Relaxed structures from a DFT study of As on Si's site at the single Shockley stacking fault (4,2) on (0001) in SiC (P63mc)

They can include metastable forms and reference structures, such as a clean host or a free molecule. Learned potentials proposed many of the starting structures, and made any amorphous part.

A guest at one site (AsC144Si143, charge +1), relaxed in r2SCAN:
288
Lattice="9.2357 -5.3322 0 0 10.6644 0 -1.5393 -0.8887 30.214" pbc="T T T"
Si 4.618 -2.666 0.001
Si 7.696 -2.666 0.001
Si 0 0 0.001
Si 3.079 0 0.001
Si 6.157 0 0.001
Si 1.539 2.666 0.001
Si 4.618 2.666 0.001
Si 7.696 2.666 0.001
Si 0 5.332 0.001
Si 3.079 5.332 0.001
Si 6.157 5.332 0.001
Si 1.539 7.998 0.001
C 4.618 -2.666 1.895
C 7.696 -2.666 1.895
C 0 0 1.895
C 3.078 0 1.895
C 6.157 0 1.895
C 1.539 2.666 1.895
C 4.618 2.666 1.895
C 7.696 2.666 1.895
C 0 5.332 1.894
C 3.078 5.332 1.894
C 6.157 5.332 1.895
C 1.539 7.998 1.895
Si 6.157 -3.555 2.517
Si 1.539 -0.889 2.517
Si 4.618 -0.889 2.517
Si 7.696 -0.889 2.516
Si 0 1.778 2.517
Si 3.078 1.778 2.517
Si 6.157 1.778 2.517
Si 1.539 4.444 2.517
Si 4.618 4.444 2.517
Si 7.696 4.444 2.516
Si 0 7.11 2.517
Si 3.078 7.11 2.517
C 6.156 -3.555 4.407
C 1.539 -0.888 4.407
C 4.617 -0.888 4.407
C 7.696 -0.888 4.407
C -0.001 1.778 4.407
C 3.078 1.778 4.407
C 6.157 1.778 4.407
C 1.539 4.444 4.407
C 4.617 4.444 4.407
C 7.696 4.444 4.407
C -0.001 7.11 4.407
C 3.078 7.11 4.407
Si 7.696 -4.443 5.029
Si 3.078 -1.777 5.029
Si 6.156 -1.777 5.029
Si 1.539 0.889 5.029
Si 4.617 0.889 5.029
Si 7.696 0.889 5.029
Si -0.001 3.555 5.029
Si 3.078 3.555 5.029
Si 6.156 3.555 5.029
Si 1.539 6.221 5.029
Si 4.617 6.221 5.029
Si -0.001 8.887 5.029
C 7.695 -4.443 6.922
C 3.078 -1.777 6.922
C 6.156 -1.777 6.922
C 1.539 0.889 6.922
C 4.617 0.889 6.922
C 7.696 0.889 6.922
C -0.001 3.555 6.922
C 3.078 3.555 6.922
C 6.156 3.555 6.922
C 1.539 6.221 6.922
C 4.617 6.221 6.922
C -0.001 8.887 6.922
Si 4.617 -2.666 7.546
Si 7.695 -2.666 7.546
Si -0.001 0 7.545
Si 3.078 0 7.546
Si 6.156 0 7.547
Si 1.539 2.667 7.546
Si 4.617 2.666 7.546
Si 7.695 2.666 7.546
Si -0.001 5.333 7.546
Si 3.078 5.332 7.547
Si 6.156 5.332 7.546
Si 1.539 7.998 7.546
C 4.618 -2.666 9.446
C 7.696 -2.665 9.446
C -0.001 0 9.445
C 3.078 0 9.446
C 6.156 0 9.446
C 1.538 2.667 9.446
C 4.616 2.666 9.446
C 7.695 2.666 9.446
C -0.001 5.333 9.446
C 3.078 5.332 9.446
C 6.156 5.332 9.446
C 1.539 7.998 9.446
Si 7.694 -4.443 10.057
Si 3.079 -1.778 10.06
Si 6.156 -1.777 10.064
Si 1.54 0.889 10.057
Si 4.618 0.889 10.063
Si 7.695 0.888 10.064
Si -0.001 3.557 10.06
Si 3.078 3.555 10.064
Si 6.155 3.554 10.06
Si 1.539 6.221 10.064
Si 4.617 6.221 10.064
Si -0.001 8.886 10.058
C 7.695 -4.443 11.958
C 3.081 -1.779 11.958
C 6.157 -1.778 11.959
C 1.539 0.889 11.958
C 4.617 0.888 11.959
C 7.696 0.889 11.959
C -0.001 3.558 11.958
C 3.078 3.555 11.959
C 6.153 3.553 11.958
C 1.539 6.221 11.959
C 4.617 6.221 11.959
C -0.001 8.886 11.958
Si 6.153 -3.553 12.58
Si 1.544 -0.892 12.552
Si 4.619 -0.888 12.58
Si 7.694 -0.888 12.58
Si 0 1.783 12.552
Si 3.081 1.779 12.58
Si 6.156 1.775 12.58
Si 1.541 4.445 12.58
Si 4.615 4.444 12.58
Si 7.691 4.441 12.552
Si -0.001 7.105 12.58
Si 3.078 7.107 12.58
C 6.156 -3.555 14.476
C 1.572 -0.908 14.462
C 4.619 -0.891 14.474
C 7.697 -0.887 14.474
C 0 1.815 14.462
C 3.08 1.778 14.476
C 6.155 1.776 14.474
C 1.539 4.446 14.474
C 4.616 4.442 14.474
C 7.663 4.424 14.462
C 0 7.108 14.476
C 3.081 7.109 14.474
Si 4.615 -2.665 15.108
Si 7.673 -2.649 15.112
As 0 0 15.104
Si 3.105 0.011 15.112
Si 6.157 -0.001 15.106
Si 7.692 2.637 15.112
Si 1.562 2.684 15.112
Si 4.62 2.667 15.108
Si 0 5.329 15.108
Si 3.078 5.332 15.106
Si 6.13 5.343 15.112
Si 1.543 7.969 15.112
C 4.617 -2.666 16.992
C 7.696 -2.666 16.992
C 0 -0.001 17.031
C 3.08 0 16.992
C 6.157 -0.001 16.991
C 1.54 2.666 16.992
C 4.619 2.666 16.992
C 7.696 2.665 16.992
C 0 5.331 16.992
C 3.079 5.332 16.991
C 6.156 5.332 16.992
C 1.54 7.997 16.992
Si 7.674 -4.431 17.644
Si 3.081 -1.779 17.633
Si 6.153 -1.775 17.632
Si 1.562 0.901 17.644
Si 4.623 0.89 17.632
Si 7.696 0.883 17.632
Si 0 3.557 17.633
Si 3.083 3.557 17.632
Si 6.155 3.553 17.633
Si 1.54 6.215 17.632
Si 4.614 6.222 17.632
Si 0 8.86 17.644
C 7.697 -4.444 19.521
C 3.079 -1.778 19.519
C 6.158 -1.778 19.519
C 1.54 0.888 19.521
C 4.618 0.888 19.519
C 7.697 0.888 19.519
C 0 3.554 19.519
C 3.079 3.554 19.519
C 6.158 3.554 19.519
C 1.54 6.22 19.519
C 4.618 6.22 19.519
C 0 8.886 19.522
Si 4.619 -2.667 20.151
Si 7.697 -2.664 20.153
Si 0.001 -0.001 20.154
Si 3.082 -0.002 20.153
Si 6.158 -0.001 20.151
Si 1.54 2.669 20.153
Si 4.618 2.665 20.151
Si 7.694 2.664 20.153
Si 0 5.332 20.151
Si 3.079 5.332 20.151
Si 6.155 5.33 20.153
Si 1.542 7.996 20.153
C 4.618 -2.667 22.031
C 7.697 -2.667 22.032
C 0.001 -0.001 22.032
C 3.079 -0.001 22.032
C 6.158 -0.001 22.031
C 1.54 2.666 22.032
C 4.618 2.666 22.031
C 7.697 2.666 22.032
C 0.001 5.332 22.031
C 3.079 5.332 22.031
C 6.158 5.332 22.032
C 1.54 7.998 22.032
Si 6.157 -3.555 22.669
Si 1.54 -0.89 22.669
Si 4.619 -0.889 22.669
Si 7.697 -0.889 22.669
Si 0.001 1.777 22.669
Si 3.079 1.777 22.669
Si 6.157 1.777 22.669
Si 1.54 4.443 22.669
Si 4.618 4.443 22.669
Si 7.696 4.443 22.669
Si 0.001 7.109 22.669
Si 3.079 7.109 22.669
C 6.158 -3.555 24.557
C 1.54 -0.889 24.557
C 4.618 -0.889 24.557
C 7.697 -0.889 24.557
C 0 1.777 24.557
C 3.079 1.777 24.557
C 6.158 1.777 24.557
C 1.54 4.443 24.557
C 4.618 4.443 24.557
C 7.697 4.443 24.557
C 0 7.109 24.557
C 3.079 7.109 24.557
Si 4.618 -2.666 25.185
Si 7.697 -2.666 25.185
Si 0 0 25.185
Si 3.079 0 25.185
Si 6.157 0 25.185
Si 1.54 2.666 25.185
Si 4.618 2.666 25.185
Si 7.697 2.666 25.185
Si 0 5.332 25.185
Si 3.079 5.332 25.185
Si 6.157 5.332 25.185
Si 1.54 7.998 25.185
C 4.618 -2.666 27.07
C 7.697 -2.666 27.07
C 0 0 27.07
C 3.079 0 27.07
C 6.157 0 27.07
C 1.54 2.666 27.07
C 4.618 2.666 27.07
C 7.697 2.666 27.07
C 0 5.332 27.07
C 3.079 5.332 27.07
C 6.157 5.332 27.07
C 1.54 7.998 27.07
Si 7.697 -4.444 27.698
Si 3.079 -1.778 27.698
Si 6.157 -1.778 27.698
Si 1.54 0.889 27.698
Si 4.618 0.889 27.698
Si 7.697 0.888 27.698
Si 0 3.555 27.698
Si 3.079 3.555 27.698
Si 6.157 3.555 27.698
Si 1.54 6.221 27.698
Si 4.618 6.221 27.698
Si 0 8.887 27.698
C 7.696 -4.444 29.584
C 3.079 -1.777 29.584
C 6.157 -1.777 29.584
C 1.539 0.889 29.584
C 4.618 0.889 29.584
C 7.696 0.889 29.584
C 0 3.555 29.584
C 3.079 3.555 29.584
C 6.157 3.555 29.584
C 1.539 6.221 29.584
C 4.618 6.221 29.584
C 0 8.887 29.584

A guest at one site (AsC144Si143, charge +1), relaxed in r2SCAN:
288
Lattice="9.2357 -5.3322 0 0 10.6644 0 -1.5393 -0.8887 30.214" pbc="T T T"
Si 4.618 -2.667 0.003
Si 7.697 -2.667 0.003
Si 0.001 -0.001 0.003
Si 3.079 -0.001 0.003
Si 6.158 -0.001 0.003
Si 1.54 2.665 0.003
Si 4.618 2.665 0.003
Si 7.697 2.665 0.003
Si 0.001 5.332 0.003
Si 3.079 5.332 0.003
Si 6.158 5.332 0.003
Si 1.54 7.998 0.003
C 4.618 -2.667 1.895
C 7.697 -2.667 1.895
C 0.001 -0.001 1.895
C 3.079 -0.001 1.895
C 6.158 -0.001 1.895
C 1.54 2.665 1.895
C 4.618 2.665 1.895
C 7.697 2.665 1.895
C 0.001 5.332 1.895
C 3.079 5.332 1.895
C 6.158 5.332 1.895
C 1.54 7.998 1.895
Si 6.158 -3.555 2.519
Si 1.54 -0.889 2.519
Si 4.618 -0.889 2.519
Si 7.697 -0.889 2.519
Si 0.001 1.777 2.519
Si 3.079 1.777 2.519
Si 6.158 1.777 2.519
Si 1.54 4.443 2.519
Si 4.618 4.443 2.519
Si 7.697 4.443 2.519
Si 0.001 7.109 2.519
Si 3.079 7.109 2.519
C 6.158 -3.555 4.407
C 1.54 -0.889 4.407
C 4.618 -0.889 4.407
C 7.697 -0.889 4.407
C 0 1.777 4.407
C 3.079 1.777 4.407
C 6.158 1.777 4.407
C 1.54 4.443 4.407
C 4.618 4.443 4.407
C 7.697 4.443 4.407
C 0.001 7.109 4.407
C 3.079 7.109 4.407
Si 7.697 -4.444 5.031
Si 3.079 -1.778 5.031
Si 6.158 -1.778 5.031
Si 1.54 0.888 5.031
Si 4.618 0.888 5.031
Si 7.697 0.888 5.031
Si 0.001 3.554 5.031
Si 3.079 3.554 5.031
Si 6.158 3.554 5.031
Si 1.54 6.22 5.031
Si 4.618 6.22 5.031
Si 0.001 8.886 5.031
C 7.697 -4.444 6.922
C 3.079 -1.778 6.922
C 6.158 -1.778 6.922
C 1.54 0.888 6.922
C 4.618 0.888 6.922
C 7.697 0.888 6.922
C 0 3.554 6.922
C 3.079 3.554 6.922
C 6.158 3.554 6.922
C 1.54 6.22 6.922
C 4.618 6.22 6.922
C 0 8.886 6.922
Si 4.618 -2.667 7.548
Si 7.697 -2.667 7.548
Si 0 -0.001 7.548
Si 3.079 -0.001 7.548
Si 6.158 -0.001 7.548
Si 1.54 2.666 7.548
Si 4.618 2.665 7.548
Si 7.697 2.665 7.548
Si 0 5.332 7.548
Si 3.079 5.332 7.548
Si 6.158 5.332 7.548
Si 1.54 7.998 7.548
C 4.619 -2.667 9.446
C 7.697 -2.667 9.446
C 0 -0.001 9.446
C 3.079 -0.001 9.446
C 6.158 -0.001 9.446
C 1.54 2.666 9.446
C 4.618 2.665 9.446
C 7.697 2.665 9.446
C 0 5.332 9.446
C 3.079 5.332 9.446
C 6.157 5.331 9.446
C 1.54 7.998 9.446
Si 7.696 -4.444 10.063
Si 3.079 -1.778 10.063
Si 6.158 -1.778 10.064
Si 1.54 0.888 10.062
Si 4.619 0.888 10.063
Si 7.697 0.888 10.064
Si 0 3.554 10.063
Si 3.079 3.554 10.063
Si 6.157 3.554 10.064
Si 1.54 6.22 10.064
Si 4.618 6.22 10.064
Si 0 8.886 10.063
C 7.696 -4.445 11.958
C 3.08 -1.778 11.958
C 6.158 -1.779 11.959
C 1.54 0.888 11.957
C 4.619 0.888 11.958
C 7.697 0.888 11.959
C 0.001 3.555 11.958
C 3.079 3.555 11.958
C 6.157 3.554 11.959
C 1.54 6.221 11.959
C 4.618 6.22 11.959
C 0 8.886 11.958
Si 6.157 -3.556 12.579
Si 1.54 -0.891 12.572
Si 4.62 -0.89 12.575
Si 7.697 -0.889 12.579
Si -0.001 1.777 12.572
Si 3.08 1.777 12.572
Si 6.158 1.777 12.579
Si 1.54 4.445 12.575
Si 4.618 4.443 12.579
Si 7.695 4.442 12.575
Si 0 7.109 12.579
Si 3.079 7.109 12.579
C 6.158 -3.556 14.475
C 1.54 -0.89 14.473
C 4.622 -0.891 14.474
C 7.697 -0.89 14.475
C 0 1.777 14.473
C 3.08 1.777 14.473
C 6.157 1.777 14.475
C 1.54 4.446 14.474
C 4.618 4.443 14.475
C 7.694 4.441 14.474
C 0.001 7.109 14.475
C 3.079 7.109 14.475
Si 4.619 -2.669 15.095
Si 7.694 -2.665 15.096
Si -0.004 -0.003 15.067
Si 3.084 -0.004 15.067
Si 6.16 0 15.095
Si 1.54 2.671 15.067
Si 4.622 2.667 15.096
Si 7.697 2.663 15.095
Si -0.001 5.333 15.095
Si 3.081 5.333 15.095
Si 6.155 5.332 15.095
Si 1.54 7.994 15.096
C 4.621 -2.668 16.989
C 7.697 -2.667 16.991
C -0.032 -0.02 16.975
C 3.112 -0.02 16.975
C 6.16 -0.003 16.989
C 1.54 2.704 16.975
C 4.619 2.666 16.991
C 7.694 2.665 16.989
C 0.001 5.334 16.989
C 3.079 5.334 16.989
C 6.156 5.33 16.989
C 1.54 7.997 16.991
Si 7.67 -4.434 17.632
Si 3.084 -1.806 17.632
Si 6.156 -1.777 17.627
As 1.54 0.888 17.623
Si 4.645 0.898 17.632
Si 7.697 0.888 17.626
Si -0.021 3.572 17.632
Si 3.101 3.572 17.632
Si 6.159 3.555 17.627
Si 1.54 6.218 17.627
Si 4.618 6.22 17.626
Si -0.004 8.858 17.632
C 7.696 -4.444 19.518
C 3.079 -1.779 19.518
C 6.158 -1.778 19.518
C 4.62 0.889 19.518
C 7.697 0.888 19.517
C 0 3.555 19.518
C 3.08 3.555 19.518
C 6.157 3.554 19.518
C 1.54 6.221 19.518
C 4.618 6.22 19.517
C 0.001 8.885 19.518
C 1.54 0.888 19.558
Si 4.622 -2.67 20.151
Si 7.695 -2.665 20.154
Si -0.023 -0.014 20.164
Si 3.103 -0.014 20.164
Si 6.162 -0.003 20.151
Si 1.54 2.692 20.164
Si 4.621 2.667 20.154
Si 7.693 2.663 20.151
Si 0 5.336 20.151
Si 3.08 5.336 20.151
Si 6.153 5.33 20.151
Si 1.54 7.995 20.154
C 4.619 -2.667 22.031
C 7.697 -2.667 22.032
C 0.001 -0.001 22.034
C 3.079 -0.001 22.034
C 6.158 -0.001 22.031
C 1.54 2.665 22.034
C 4.619 2.665 22.032
C 7.697 2.665 22.031
C 0.001 5.332 22.031
C 3.079 5.332 22.031
C 6.158 5.332 22.031
C 1.54 7.997 22.032
Si 6.157 -3.556 22.671
Si 1.54 -0.892 22.672
Si 4.622 -0.891 22.673
Si 7.697 -0.889 22.671
Si -0.002 1.778 22.672
Si 3.082 1.778 22.673
Si 6.158 1.776 22.671
Si 1.54 4.447 22.673
Si 4.618 4.443 22.671
Si 7.694 4.441 22.673
Si 0 7.109 22.671
Si 3.08 7.109 22.671
C 6.158 -3.555 24.557
C 1.54 -0.889 24.557
C 4.618 -0.889 24.558
C 7.697 -0.889 24.557
C 0.001 1.777 24.557
C 3.079 1.777 24.557
C 6.158 1.777 24.557
C 1.54 4.443 24.558
C 4.619 4.443 24.557
C 7.697 4.443 24.558
C 0.001 7.109 24.557
C 3.079 7.109 24.557
Si 4.618 -2.667 25.188
Si 7.697 -2.667 25.188
Si 0.001 -0.001 25.189
Si 3.079 -0.001 25.188
Si 6.158 0 25.188
Si 1.54 2.666 25.188
Si 4.619 2.666 25.188
Si 7.697 2.665 25.188
Si 0 5.332 25.188
Si 3.08 5.332 25.188
Si 6.157 5.332 25.188
Si 1.54 7.997 25.188
C 4.618 -2.667 27.07
C 7.697 -2.667 27.07
C 0.001 -0.001 27.07
C 3.079 -0.001 27.07
C 6.158 -0.001 27.07
C 1.54 2.665 27.07
C 4.618 2.665 27.07
C 7.697 2.665 27.07
C 0.001 5.332 27.07
C 3.079 5.332 27.07
C 6.158 5.332 27.07
C 1.54 7.998 27.07
Si 7.697 -4.444 27.7
Si 3.079 -1.778 27.7
Si 6.158 -1.778 27.7
Si 1.54 0.888 27.7
Si 4.619 0.888 27.7
Si 7.697 0.888 27.7
Si 0.001 3.554 27.7
Si 3.079 3.554 27.7
Si 6.158 3.554 27.7
Si 1.54 6.22 27.7
Si 4.618 6.22 27.7
Si 0.001 8.886 27.7
C 7.697 -4.444 29.584
C 3.079 -1.778 29.584
C 6.158 -1.778 29.584
C 1.54 0.888 29.584
C 4.618 0.888 29.584
C 7.697 0.888 29.584
C 0.001 3.554 29.584
C 3.079 3.554 29.584
C 6.158 3.554 29.584
C 1.54 6.22 29.584
C 4.618 6.22 29.584
C 0.001 8.886 29.584

A guest at one site (AsC144Si143, charge +1), relaxed in r2SCAN:
288
Lattice="9.2357 -5.3322 0 0 10.6644 0 -1.5393 -0.8887 30.214" pbc="T T T"
Si 4.618 -2.666 -0.002
Si 7.696 -2.666 -0.002
Si 0 0 -0.002
Si 3.078 0 -0.002
Si 6.157 0 -0.002
Si 1.539 2.666 -0.002
Si 4.618 2.666 -0.002
Si 7.696 2.666 -0.002
Si 0 5.332 -0.002
Si 3.078 5.332 -0.002
Si 6.157 5.332 -0.002
Si 1.539 7.998 -0.002
C 4.618 -2.666 1.894
C 7.696 -2.666 1.894
C 0 0 1.894
C 3.078 0 1.894
C 6.157 0 1.894
C 1.539 2.666 1.894
C 4.618 2.666 1.894
C 7.696 2.666 1.894
C 0 5.332 1.894
C 3.078 5.332 1.894
C 6.157 5.332 1.894
C 1.539 7.998 1.894
Si 6.157 -3.555 2.514
Si 1.539 -0.889 2.513
Si 4.618 -0.889 2.513
Si 7.696 -0.889 2.514
Si 0 1.777 2.513
Si 3.078 1.777 2.513
Si 6.157 1.777 2.514
Si 1.539 4.443 2.513
Si 4.618 4.443 2.514
Si 7.696 4.443 2.514
Si 0 7.109 2.514
Si 3.078 7.109 2.514
C 6.157 -3.555 4.406
C 1.539 -0.889 4.407
C 4.618 -0.889 4.406
C 7.696 -0.889 4.406
C 0 1.777 4.407
C 3.078 1.777 4.407
C 6.157 1.777 4.407
C 1.539 4.443 4.407
C 4.618 4.443 4.407
C 7.696 4.443 4.406
C 0 7.109 4.406
C 3.078 7.109 4.406
Si 7.696 -4.444 5.026
Si 3.078 -1.778 5.026
Si 6.157 -1.778 5.026
Si 1.539 0.888 5.025
Si 4.618 0.888 5.026
Si 7.697 0.888 5.026
Si 0 3.555 5.026
Si 3.078 3.555 5.026
Si 6.157 3.555 5.026
Si 1.539 6.221 5.026
Si 4.618 6.221 5.026
Si 0 8.886 5.026
C 7.696 -4.444 6.921
C 3.078 -1.778 6.921
C 6.157 -1.778 6.921
C 1.539 0.888 6.921
C 4.618 0.888 6.921
C 7.697 0.888 6.921
C -0.001 3.555 6.921
C 3.078 3.555 6.921
C 6.157 3.555 6.921
C 1.539 6.221 6.921
C 4.618 6.221 6.921
C 0 8.886 6.921
Si 4.618 -2.666 7.546
Si 7.696 -2.667 7.545
Si -0.002 -0.002 7.542
Si 3.078 -0.002 7.54
Si 6.159 -0.002 7.542
Si 1.538 2.667 7.54
Si 4.619 2.666 7.54
Si 7.696 2.666 7.546
Si 0 5.332 7.546
Si 3.078 5.334 7.542
Si 6.157 5.332 7.546
Si 1.539 7.998 7.546
C 4.618 -2.666 9.446
C 7.697 -2.667 9.446
C -0.003 -0.002 9.446
C 3.079 -0.001 9.445
C 6.16 -0.002 9.446
C 1.538 2.666 9.445
C 4.619 2.666 9.445
C 7.696 2.666 9.446
C 0 5.332 9.446
C 3.079 5.336 9.446
C 6.157 5.332 9.446
C 1.539 7.998 9.446
Si 1.534 0.886 10.036
Si 4.623 0.885 10.036
Si 3.078 3.56 10.036
Si 7.694 -4.443 10.065
Si 3.079 -1.782 10.065
Si 6.157 -1.78 10.065
Si 7.699 0.889 10.065
Si -0.004 3.557 10.065
Si 6.16 3.557 10.065
Si 1.537 6.222 10.065
Si 4.62 6.222 10.065
Si 0 8.884 10.065
C 1.506 0.869 11.945
C 4.651 0.869 11.945
C 3.078 3.593 11.945
C 7.694 -4.445 11.958
C 3.079 -1.779 11.96
C 6.159 -1.778 11.958
C 7.698 0.887 11.958
C -0.001 3.555 11.96
C 6.158 3.555 11.96
C 1.54 6.223 11.958
C 4.617 6.223 11.958
C -0.002 8.886 11.958
Si 6.157 -3.555 12.591
Si 1.535 -0.918 12.597
Si 4.622 -0.918 12.597
Si 7.694 -0.888 12.592
Si -0.027 1.788 12.597
As 3.078 1.777 12.589
Si 6.184 1.788 12.597
Si 7.699 4.445 12.592
Si 1.516 4.461 12.597
Si 4.641 4.461 12.597
Si 0 7.109 12.591
Si 3.079 7.106 12.592
C 6.157 -3.555 14.477
C 1.539 -0.89 14.478
C 4.618 -0.89 14.478
C 7.695 -0.888 14.477
C -0.001 1.777 14.478
C 3.078 1.777 14.518
C 6.158 1.777 14.478
C 1.538 4.444 14.478
C 4.619 4.444 14.478
C 7.697 4.444 14.478
C 0 7.109 14.477
C 3.079 7.108 14.477
Si 4.618 -2.672 15.113
Si 7.692 -2.664 15.113
Si -0.002 -0.001 15.113
Si 3.079 -0.027 15.125
Si 6.159 -0.001 15.113
Si 1.516 2.679 15.125
Si 4.641 2.679 15.125
Si 7.701 2.668 15.113
Si -0.004 5.335 15.113
Si 3.079 5.334 15.113
Si 6.161 5.335 15.113
Si 1.539 7.993 15.113
C 4.618 -2.667 16.993
C 7.696 -2.666 16.993
C 0 0 16.993
C 3.079 0 16.996
C 6.157 0 16.993
C 1.54 2.666 16.996
C 4.617 2.666 16.996
C 7.697 2.666 16.993
C 0 5.332 16.993
C 3.079 5.332 16.993
C 6.157 5.332 16.993
C 1.539 7.998 16.993
Si 7.696 -4.443 17.632
Si 3.079 -1.781 17.634
Si 6.157 -1.778 17.632
Si 1.537 0.887 17.634
Si 4.62 0.887 17.634
Si 7.696 0.889 17.632
Si -0.003 3.556 17.634
Si 3.078 3.557 17.634
Si 6.16 3.556 17.634
Si 1.539 6.221 17.632
Si 4.618 6.221 17.632
Si 0 8.887 17.632
C 7.696 -4.444 19.519
C 3.078 -1.778 19.519
C 6.157 -1.778 19.519
C 1.539 0.889 19.519
C 4.618 0.888 19.519
C 7.696 0.888 19.519
C 0 3.555 19.519
C 3.078 3.555 19.519
C 6.157 3.555 19.519
C 1.539 6.221 19.519
C 4.618 6.221 19.519
C 0 8.887 19.519
Si 4.618 -2.666 20.149
Si 7.696 -2.667 20.149
Si 0 0 20.149
Si 3.078 0 20.15
Si 6.157 0 20.149
Si 1.539 2.666 20.15
Si 4.618 2.666 20.15
Si 7.697 2.666 20.149
Si 0 5.332 20.149
Si 3.078 5.332 20.149
Si 6.157 5.332 20.149
Si 1.539 7.998 20.149
C 4.618 -2.666 22.031
C 7.696 -2.666 22.031
C 0 0 22.031
C 3.078 0 22.031
C 6.157 0 22.031
C 1.539 2.666 22.031
C 4.618 2.666 22.031
C 7.696 2.666 22.031
C 0 5.332 22.031
C 3.078 5.332 22.031
C 6.157 5.332 22.031
C 1.539 7.998 22.031
Si 6.157 -3.555 22.666
Si 1.539 -0.889 22.666
Si 4.618 -0.889 22.666
Si 7.696 -0.889 22.666
Si 0 1.777 22.666
Si 3.078 1.777 22.666
Si 6.157 1.777 22.666
Si 1.539 4.443 22.666
Si 4.618 4.443 22.666
Si 7.696 4.443 22.666
Si 0 7.109 22.666
Si 3.078 7.109 22.666
C 6.157 -3.555 24.556
C 1.539 -0.889 24.556
C 4.618 -0.889 24.556
C 7.696 -0.889 24.556
C 0 1.777 24.556
C 3.078 1.777 24.556
C 6.157 1.777 24.556
C 1.539 4.443 24.556
C 4.618 4.443 24.556
C 7.696 4.443 24.556
C 0 7.109 24.556
C 3.078 7.109 24.556
Si 4.618 -2.666 25.182
Si 7.696 -2.666 25.182
Si 0 0 25.182
Si 3.078 0 25.182
Si 6.157 0 25.182
Si 1.539 2.666 25.183
Si 4.618 2.666 25.182
Si 7.696 2.666 25.182
Si 0 5.332 25.182
Si 3.078 5.332 25.182
Si 6.157 5.332 25.182
Si 1.539 7.998 25.182
C 4.618 -2.666 27.069
C 7.696 -2.666 27.069
C 0 0 27.069
C 3.078 0 27.069
C 6.157 0 27.069
C 1.539 2.666 27.069
C 4.618 2.666 27.069
C 7.696 2.666 27.069
C 0 5.332 27.069
C 3.078 5.332 27.069
C 6.157 5.332 27.069
C 1.539 7.998 27.069
Si 7.696 -4.444 27.695
Si 3.078 -1.778 27.695
Si 6.157 -1.778 27.695
Si 1.539 0.888 27.695
Si 4.618 0.888 27.695
Si 7.696 0.888 27.695
Si 0 3.555 27.695
Si 3.078 3.555 27.695
Si 6.157 3.555 27.695
Si 1.539 6.221 27.695
Si 4.618 6.221 27.695
Si 0 8.887 27.695
C 7.696 -4.444 29.583
C 3.078 -1.778 29.583
C 6.157 -1.778 29.583
C 1.539 0.888 29.583
C 4.618 0.888 29.583
C 7.696 0.888 29.583
C 0 3.554 29.583
C 3.078 3.554 29.583
C 6.157 3.555 29.583
C 1.539 6.221 29.583
C 4.618 6.221 29.583
C 0 8.887 29.583
